Relaxed structures: amorphous As40Ge29Te18S13

A learned potential made each cell by melting and quenching, and DFT then relaxed it at 0 K.

A cell of the glass, with its volume free (40 As, 29 Ge, 13 S and 18 Te atoms), relaxed in r2SCAN+rVV10:
100
Lattice="13.953 0 0 0 13.953 0 0 0 13.953" pbc="T T T"
Ge 5.534 4.229 0.12
Ge 6.355 7.985 0.083
As 2.089 10.144 0.472
S 2.264 13.869 0.787
As 1.981 7.683 0.939
Te 12.237 12.736 1.084
Te 12.371 4.295 1.239
Ge 2.803 2.06 1.349
As 5.271 2.132 1.536
As 4.782 11.264 1.545
Te 8.862 11.358 1.534
Ge 6.736 9.797 1.733
Te 5.347 6.232 1.797
As 12.631 8.935 2.104
Ge 0.575 13.154 2.145
As 9.549 1.371 2.152
As 8.936 7.408 2.599
Ge 12.337 6.493 2.824
Ge 10.308 9.451 2.776
As 8.122 3.323 2.864
As 1.565 10.986 2.953
Ge 5.19 13.274 3.018
Ge 11.403 2.755 3.071
S 1.886 2.631 3.312
S 0.387 5.999 3.679
As 7.041 8.452 3.801
Ge 7.446 12.436 3.8
Ge 0.586 0.892 3.931
As 13.598 9.838 4.16
As 10.368 6.45 4.416
As 9.882 4.057 4.48
Ge 3.281 12.413 4.489
S 12.623 1.717 4.701
Te 3.402 8.302 4.668
S 10.316 10.166 4.921
S 5.254 1.565 5.048
Ge 7.396 2.21 5.01
Ge 0.929 7.787 4.967
Ge 8.068 10.359 5.009
Te 8.916 0.036 5.287
Te 3.965 5.144 5.598
As 2.029 0.252 5.784
Te 7.78 6.38 6.366
As 4.186 11.116 6.4
Ge 13.695 4.484 6.49
As 4.097 2.645 6.697
S 11.415 4.592 6.917
As 7.99 3.307 7.147
As 0.31 6.938 7.251
As 7.349 10.098 7.345
As 1.99 10.393 7.258
As 0.974 12.749 7.456
Te 12.359 13.263 7.542
Ge 2.459 5.934 7.669
Ge 5.647 5.672 7.847
As 4.708 13.121 7.857
As 0.252 2.646 8.273
As 5.87 3.213 8.32
As 9.573 9.867 8.36
Ge 6.953 12.292 8.387
Ge 9.125 7.384 8.456
Te 8.575 0.439 8.613
Ge 10.79 5.579 8.802
S 4.075 7.049 8.751
Te 2.369 3.817 9.205
Te 12.96 9.644 9.268
As 3.056 10.096 9.429
As 1.887 13.868 9.506
Ge 12.512 12.116 9.9
S 12.545 6.253 10.043
As 3.744 12.378 10.013
Te 7.089 7.28 10.105
S 11.169 2.14 10.318
As 13.256 3.066 10.504
S 6.852 11.429 10.473
Ge 10.103 4.105 10.632
As 8.693 10.145 10.683
Ge 1.121 9.471 10.837
As 7.741 3.707 10.946
Ge 7.628 1.233 11.018
As 1.421 7.076 11.199
As 0.531 12.788 11.235
Te 4.995 1.333 11.341
Te 10.431 12.261 11.437
As 11.735 5.46 12.04
Te 0.225 1.251 12.291
As 3.898 4.755 12.328
S 4.856 8.689 12.482
Ge 7.938 6.718 12.6
Ge 3.256 7.138 12.821
Te 10.374 7.578 12.826
Ge 11.599 0.431 12.956
As 0.031 10.021 13.017
As 8.302 0.206 13.175
As 7.907 4.349 13.332
As 0.024 7.513 13.28
S 5.277 12.279 13.544
Ge 5.867 0.531 13.68
As 9.809 2.099 13.792
Te 1.859 4.106 13.867

A cell of the glass, with its volume free (40 As, 29 Ge, 13 S and 18 Te atoms), relaxed in r2SCAN+rVV10:
100
Lattice="13.8144 0 0 0 13.8144 0 0 0 13.8144" pbc="T T T"
Ge 1.612 11.419 0.039
As 6.827 4.225 0.132
S 13.683 12.854 0.154
S 9.406 6.962 0.674
Te 9.077 10.845 0.66
As 10.884 0.308 0.761
Ge 1.405 0.672 0.847
S 11.356 4.021 0.863
S 3.366 5.593 0.889
As 1.601 9.096 0.983
As 8.872 1.709 1.124
As 6.786 12.051 1.215
Te 3.472 12.75 1.32
Ge 3.064 3.674 2.121
Ge 6.397 8.751 2.188
Te 12.683 6.638 2.64
Te 3.66 9.717 2.56
Ge 3.751 6.8 2.827
S 0.594 1.309 2.871
Ge 0.058 8.922 2.971
Ge 11.523 0.073 3.146
S 6.048 6.67 3.122
S 12.188 10.416 3.067
Te 5.671 3.181 3.247
As 13.428 12.319 3.343
Ge 8.186 0.831 3.354
As 5.737 0.591 3.631
Te 9.44 12.407 3.778
S 9.224 4.54 3.866
S 2.676 5.036 4.21
Ge 2.394 1.057 4.36
Te 6.528 10.467 4.439
S 2.645 12.548 4.701
Ge 9.307 2.481 4.789
As 11.68 1.907 4.879
As 9.245 7.959 5.012
As 12.615 5.752 5.146
Te 1.335 8.89 5.284
Ge 4.184 3.895 5.47
Ge 10.151 5.692 5.572
Ge 13.26 12.923 5.859
S 0.707 1.071 6.128
As 5.624 0.792 6.204
As 6.17 5.206 6.203
Ge 7.131 8.668 6.204
Te 10.955 9.509 6.248
As 5.019 7.407 6.286
Ge 13.067 7.783 6.434
Ge 3.846 12.89 6.521
As 11.184 0.199 6.626
As 7.525 13.146 6.682
As 8.188 2.858 6.909
As 2.62 3.522 7.435
As 9.692 4.595 7.796
Ge 1.883 0.025 7.851
Te 12.29 3.89 7.944
Te 4.134 10.732 7.909
Te 0.404 11.449 7.883
As 2.38 5.891 8.083
As 8.695 0.869 8.272
Ge 12.306 1.401 8.604
As 6.239 4.77 8.635
Ge 4.69 6.665 8.602
Ge 6.398 11.904 8.724
As 13.301 6.937 8.76
Te 7.591 9.341 8.798
Ge 10.184 9.931 8.88
S 10.497 12.118 9.008
Ge 4.357 3.214 9.1
As 4.973 0.855 9.341
As 0.677 1.11 9.746
As 11.039 6.825 9.796
As 0.831 8.686 9.949
As 7.189 1.509 10.193
As 1.655 5.083 10.326
Ge 13.717 12.616 10.381
Te 4.617 8.39 10.482
Te 10.908 1.354 10.929
As 10.782 8.882 11.046
S 3.551 4.034 11.077
As 7.673 6.174 11.07
Te 2.198 11.468 11.258
Ge 11.175 12.382 11.268
As 5.615 12.202 11.366
As 7.828 13.267 11.495
Ge 3.874 0.216 11.616
As 12.046 5.508 11.592
As 1.872 7.205 11.665
As 13.044 9.32 11.778
As 8.44 4.048 12.094
As 7.775 9.817 12.405
As 5.678 6.058 12.663
As 13.368 7.134 12.91
Te 0.815 2.774 13.195
Ge 10.203 5.28 13.214
Ge 7.676 7.499 13.151
As 5.615 10.701 13.286
Te 5.299 2.012 13.442
Ge 12.106 2.236 13.494
Ge 7.291 0.283 13.73

A cell of the glass, with its volume free (40 As, 29 Ge, 13 S and 18 Te atoms), relaxed in r2SCAN+rVV10:
100
Lattice="13.8188 0 0 0 13.8188 0 0 0 13.8188" pbc="T T T"
Ge 9.639 3.675 0.075
As 5.144 11.428 0.073
Ge 7.614 6.795 0.189
Ge 12.778 13.026 0.157
Ge 2.424 0.343 0.254
As 11.088 7.138 0.537
Te 2.838 7.957 0.843
Te 1.338 4.116 0.86
Te 2.632 11.466 0.861
As 7.882 10.653 0.955
As 4.061 2.08 1.136
Ge 12.957 2.508 1.228
Ge 3.928 5.5 1.252
As 10.075 1.491 1.364
Te 10.439 9.656 1.423
As 9.317 5.659 1.614
As 5.417 0.091 1.946
Te 6.601 8.561 1.856
As 13.09 6.819 2.067
S 7.087 3.488 2.16
Ge 7.598 1.282 2.286
Te 13.461 12.561 2.633
Te 0.456 1.311 3.333
S 5.025 5.997 3.285
As 3.386 2.511 3.481
As 13.366 8.812 3.518
As 9.411 8.65 3.625
Ge 5.497 3.845 3.733
As 12.443 5.074 3.683
Te 9.973 12.558 3.928
S 6.08 11.144 4.2
As 4.636 0.494 4.289
S 9.998 2.72 4.273
S 2.96 12.82 4.287
Ge 8.275 10.709 4.543
Ge 8.585 1.001 4.642
As 0.902 5.027 4.679
As 11.455 8.84 5.089
Ge 1.015 7.517 5.174
As 8.852 5.951 5.421
Ge 11.282 6.389 5.443
Te 3.599 8.245 5.666
As 12.222 0.359 5.915
Ge 11.653 2.824 5.923
Te 6.223 3.037 6.148
Ge 5.314 10.369 6.268
Ge 3.314 12.009 6.386
S 0.934 11.815 6.61
As 2.262 1.829 6.692
As 0.433 4.241 7.04
Ge 9.056 0.655 7.133
Te 8.517 10.168 7.08
Ge 0.441 0.355 7.232
Ge 8.323 4.239 7.166
Ge 8.29 7.554 7.222
As 0.115 8.046 7.396
Ge 12.568 6.016 7.474
As 10.866 12.894 7.529
S 10.001 2.72 7.726
As 2.792 5.136 7.698
As 6.085 6.465 7.763
Te 3.862 0.239 7.907
Ge 3.372 8.553 8.375
Te 7.132 0.308 8.784
Ge 0.366 11.293 8.829
As 1.683 6.95 8.933
S 9.583 7.611 9.074
As 12.079 9.887 9.103
As 7.462 5.146 9.33
Ge 11.279 6.118 9.578
As 5.475 8.015 9.558
As 0.267 13.621 9.647
As 5.767 3.374 9.842
Te 2.617 10.564 9.861
Ge 11.679 13.347 9.863
As 3.49 4.338 10.032
As 5.84 11.366 10.22
As 8.353 11.134 10.511
Ge 11.468 3.752 10.647
Te 0.363 3.941 10.624
Te 12.594 7.983 10.892
As 11.343 11.19 11.045
Ge 8.496 13.564 10.951
Ge 4.231 6.467 11.109
As 10.519 1.022 11.465
Te 3.262 0.627 11.582
S 8.399 3.787 11.996
Ge 5.325 12.993 12.028
As 5.293 9.696 12.086
As 2.184 7.477 12.181
S 8.671 7.776 12.294
As 6.204 3.367 12.362
Ge 7.714 9.797 12.467
Te 13.604 11.041 12.541
S 7.147 0.385 12.634
As 0.525 5.638 12.646
S 11.571 4.281 12.919
As 5.589 5.673 13.079
S 0.219 1.017 13.371
As 10.38 13.418 13.569

A cell of the glass, with its volume free (40 As, 29 Ge, 13 S and 18 Te atoms), relaxed in r2SCAN+rVV10:
100
Lattice="13.9611 0 0 0 13.9611 0 0 0 13.9611" pbc="T T T"
Ge 12.53 5.559 0.028
Te 10.783 3.576 0.108
Te 1.462 4.268 0.312
Te 3.287 9.178 0.667
As 5.062 12.594 0.664
Te 12.557 0.236 0.879
Ge 2.021 11.469 0.909
As 5.529 6.187 1.124
S 5.366 2.522 1.167
As 8.966 5.151 1.321
Ge 5.908 10.217 1.323
As 13.598 11.05 1.486
Ge 7.049 13.425 1.784
As 2.687 1.164 2.009
As 7.258 7.584 1.96
S 8.413 11.612 2.195
As 1.602 5.94 2.329
As 13.091 6.284 2.445
As 3.415 12.79 2.503
Ge 13.203 8.786 2.609
Ge 0.39 0.879 2.762
Ge 5.594 4.13 2.758
As 8.12 3.648 3.106
S 10.996 9.106 3.072
As 11.794 12.846 3.198
S 13.662 2.95 3.339
Te 10.131 1.018 3.538
S 5.115 10.29 3.565
S 6.488 0.345 3.775
Ge 6.037 8.295 3.937
Ge 1.501 4.154 4.051
Ge 10.74 10.939 4.33
As 8.296 11.264 4.445
Te 0.972 8.761 4.641
Te 3.696 3.003 4.713
As 13.656 13.388 4.652
As 8.78 5.286 4.81
S 4.526 6.876 4.843
Ge 12.474 5.624 4.955
Ge 8.328 13.703 4.974
Ge 12.104 1.45 5.535
As 10.855 3.869 5.668
S 7.484 8.29 5.674
S 11.465 7.342 5.991
As 0.652 5.183 6.097
Ge 4.526 13.888 6.335
As 7.09 4.41 6.39
Ge 6.112 6.679 6.449
Ge 13.122 8.763 6.505
Te 11.891 11.044 6.648
As 2.146 11.507 6.676
As 1.987 13.953 6.912
As 8.413 0.986 7.114
As 13.869 3.047 7.125
Te 4.764 11.094 7.061
As 10.793 0.417 7.544
As 4.045 4.048 7.933
As 11.843 4.26 7.994
Te 8.279 10.802 8.051
As 3.178 6.436 8.249
As 8.434 5.044 8.395
As 4.828 1.065 8.591
As 5.363 7.502 8.609
Ge 1.869 3.049 8.81
As 13.936 8.402 8.825
Ge 1.264 10.542 8.785
Ge 7.9 13.207 8.85
As 11.17 2.234 9.217
As 2.503 0.653 9.265
Te 10.153 7.627 9.373
Te 13.532 12.514 9.442
Ge 5.161 11.013 9.692
As 11.893 9.533 9.788
Te 8.702 2.899 9.857
Ge 6.576 5.752 9.88
Ge 7.14 9.482 10.187
As 5.817 13.4 10.228
As 5.037 3.897 10.279
Ge 3.219 5.517 10.487
S 9.46 13.604 10.48
S 1.275 4.336 10.6
As 2.873 10.652 10.602
As 9.932 6.098 11.545
As 7.572 6.759 11.939
Ge 0.068 12.616 11.979
Ge 7.824 13.141 11.988
S 4.022 6.928 12.054
Ge 2.646 8.703 12.089
Ge 12.533 9.113 12.156
S 3.682 1.839 12.271
Te 13.707 1.3 12.395
Te 0.44 7.331 12.504
Te 8.014 10.607 12.525
As 2.413 12.53 12.716
As 12.375 11.297 13.328
Ge 4.257 3.747 13.483
Te 10.605 7.819 13.462
Ge 2.174 0.85 13.563
As 7.064 4.876 13.584
Te 8.437 0.774 13.941

A cell of the glass, with its volume free (40 As, 29 Ge, 13 S and 18 Te atoms), relaxed in r2SCAN+rVV10:
100
Lattice="13.9197 0 0 0 13.9197 0 0 0 13.9197" pbc="T T T"
S 6.337 11.98 0.009
As 5.751 6.964 0.243
Ge 5.19 2.715 0.576
As 2.785 13.653 0.608
Ge 8.379 5.057 0.722
Te 12.771 9.034 0.763
Ge 11.569 6.738 0.877
Ge 3.692 8.308 0.916
As 0.398 0.263 1.063
Ge 7.06 13.73 1.142
As 2.363 11.324 1.548
Te 10.236 3.443 1.686
Te 8.975 7.41 1.769
Te 5.999 4.89 1.982
Te 2.411 5.984 2.039
As 9.291 13.256 2.068
As 3.801 1.405 2.179
Ge 0.918 8.386 2.455
Te 5.695 9.34 2.557
As 5.658 0.106 3.112
S 0.285 3.531 3.059
Te 0.306 11.703 3.213
As 4.099 11.226 3.332
Ge 0.833 1.263 3.401
As 11.043 6.679 3.507
As 6.975 2.081 3.647
Te 10.504 10.347 3.64
As 9.322 1.117 3.83
As 8.22 11.682 3.751
As 10.392 4.369 4.147
S 13.469 7.511 4.218
Ge 12.654 3.391 4.638
Ge 2.955 5.91 4.575
As 2.732 9.702 4.711
Te 12.466 0.782 4.787
As 5.104 7.108 5.026
S 3.35 3.766 5.162
Ge 10.197 8.317 5.289
As 9.225 13.172 5.47
As 2.886 13.632 5.488
As 1.429 11.599 5.581
S 8.014 8.035 5.747
Ge 0.843 6.513 5.751
As 6.083 2.111 5.917
As 5.868 10.864 5.935
As 7.253 4.28 5.985
As 4.318 8.997 6.482
As 13.084 9.743 6.613
Ge 7.781 0.573 6.944
Te 13.498 4.488 6.882
As 5.554 5.692 7.08
As 1.442 0.769 7.212
Ge 4.411 12.514 7.173
S 11.26 8.49 7.251
Ge 2.95 4.348 7.369
Te 1.076 8.292 7.629
As 7.674 10.925 7.636
Ge 7.475 7.174 7.813
As 9.678 1.791 8
Ge 8.305 3.831 8.137
S 11.324 12.487 8.065
Te 3.409 1.903 8.549
Ge 13.176 11.264 8.577
S 3.071 11.352 8.574
As 6.684 12.971 8.597
As 9.404 5.945 8.768
Ge 1.275 12.74 8.784
Te 6.554 9.16 9.382
As 12.963 1.377 9.701
Te 6.563 2.907 9.904
As 11.48 3.325 10.101
S 0.119 6.043 10.112
Ge 10.326 12.215 10.087
Te 4.242 6.497 10.228
Ge 8.734 1.392 10.289
As 10.659 9.846 10.545
As 13.15 10.076 10.745
As 8.057 13.006 10.71
Ge 2.443 8.646 10.994
Ge 8.825 6.444 11.144
As 0.945 1.748 11.175
As 1.629 13.271 11.184
Ge 11.948 13.629 11.29
Ge 12.556 5.064 11.415
Ge 1.827 5.415 11.68
As 10.062 2.667 11.991
Ge 7.452 8.487 12.023
S 10.955 6.591 12.061
As 7.646 4.464 12.185
As 13.599 12.065 12.2
Ge 5.346 5.416 12.328
Te 4.243 10.124 12.441
Ge 4.71 12.767 12.453
S 4.015 3.591 12.809
Te 9.459 10.096 12.832
S 1.803 7.44 12.861
As 11.257 0.94 13.249
Ge 13.593 1.865 13.312
Te 13.666 4.469 13.738
S 7.063 1.658 13.76

A cell of the glass, with its volume free (40 As, 29 Ge, 13 S and 18 Te atoms), relaxed in r2SCAN+rVV10:
100
Lattice="13.8859 0 0 0 13.8859 0 0 0 13.8859" pbc="T T T"
Te 11.943 1.58 -0.001
Ge 12.624 11.611 0.143
As 10.115 11.35 0.177
S 13.855 9.729 0.389
Ge 9.41 1.08 0.493
As 3.204 2.661 0.483
As 7.417 4.714 0.757
As 2.772 12.901 0.807
As 13.399 6.101 1.003
As 8.215 8.281 1.17
As 4.532 0.694 1.289
As 1.173 3.03 1.807
Te 4.998 4.918 1.837
As 1.762 5.438 1.849
As 6.099 10.999 1.902
As 9.347 12.949 1.869
Te 7.877 2.507 2.043
As 13.632 12.975 1.966
As 8.962 6.102 2.105
As 6.04 8.564 2.365
Ge 3.744 11.364 2.442
Te 11.566 4.008 2.919
As 9.059 9.74 2.99
S 2.233 9.772 2.984
Ge 11.485 13.392 3.095
Te 11.336 8.574 3.293
Ge 0.618 11.235 3.574
Te 4.258 1.191 3.873
Ge 1.239 1.594 3.93
Ge 5.378 5.565 4.333
Ge 1.721 5.783 4.313
Ge 7.801 6.278 4.276
Te 11.956 1.73 4.491
As 7.383 8.684 4.513
Ge 4.088 12.493 4.584
S 3.645 6.99 4.746
S 0.11 7.238 4.802
Ge 12.536 10.37 4.78
S 11.207 12.175 5.005
Ge 12.047 5.843 5.129
Te 8.173 1.073 5.314
Ge 1.123 3.608 5.581
As 6.239 11.453 5.584
Te 1.657 12.603 5.627
As 9.028 5.228 6.178
Te 5.027 3.956 6.326
S 12.99 4.15 6.424
Ge 7.532 3.254 6.598
As 9.363 8.698 6.811
Ge 6.56 13.557 6.812
As 5.893 7.671 7.049
Ge 13.056 10.104 7.202
S 4.578 0.597 7.396
As 1.623 9.794 7.594
As 5.952 10.087 7.723
As 8.138 6.828 7.924
Te 2.112 3.203 8.031
Ge 3.776 12.389 8.003
Te 11.594 8.126 8.105
As 0.067 13.808 8.219
As 8.372 10.442 8.296
Te 10.853 2.003 8.461
Te 1.739 7.277 8.587
As 12.278 11.99 8.642
As 7.785 13.533 8.951
Ge 4.407 7.308 9.126
Te 7.144 2.352 9.167
S 12.522 5.281 9.557
As 2 13.157 9.61
Ge 0.269 3.717 9.84
Ge 12.992 1.509 9.863
S 4.301 5.17 9.934
As 1.703 10.72 9.893
As 5.878 12.447 10.117
Te 8.273 9.017 10.478
As 13.183 10.718 10.538
Ge 9.444 2.241 10.64
Ge 6.574 4.97 10.622
Ge 4.294 1.837 10.862
Ge 1.266 7.102 11.31
Ge 4.909 8.611 11.262
As 11.884 0.218 11.657
Ge 11.861 5.45 11.71
Ge 7.252 11.104 11.714
As 1.532 4.634 11.758
As 9.387 12.378 11.886
Te 9.458 4.503 12.032
As 13.746 12.567 12.089
S 5.74 3.355 12.205
S 6.246 6.847 12.208
As 5.381 13.766 12.152
As 8.239 0.631 12.264
S 11.42 7.596 12.298
Te 2.029 1.412 12.392
S 3.024 7.919 12.491
Ge 4.267 5.488 12.562
As 3.777 11.91 12.662
Ge 13.504 7.864 13.099
As 13.47 4.3 13.227
As 5.559 10.299 13.388
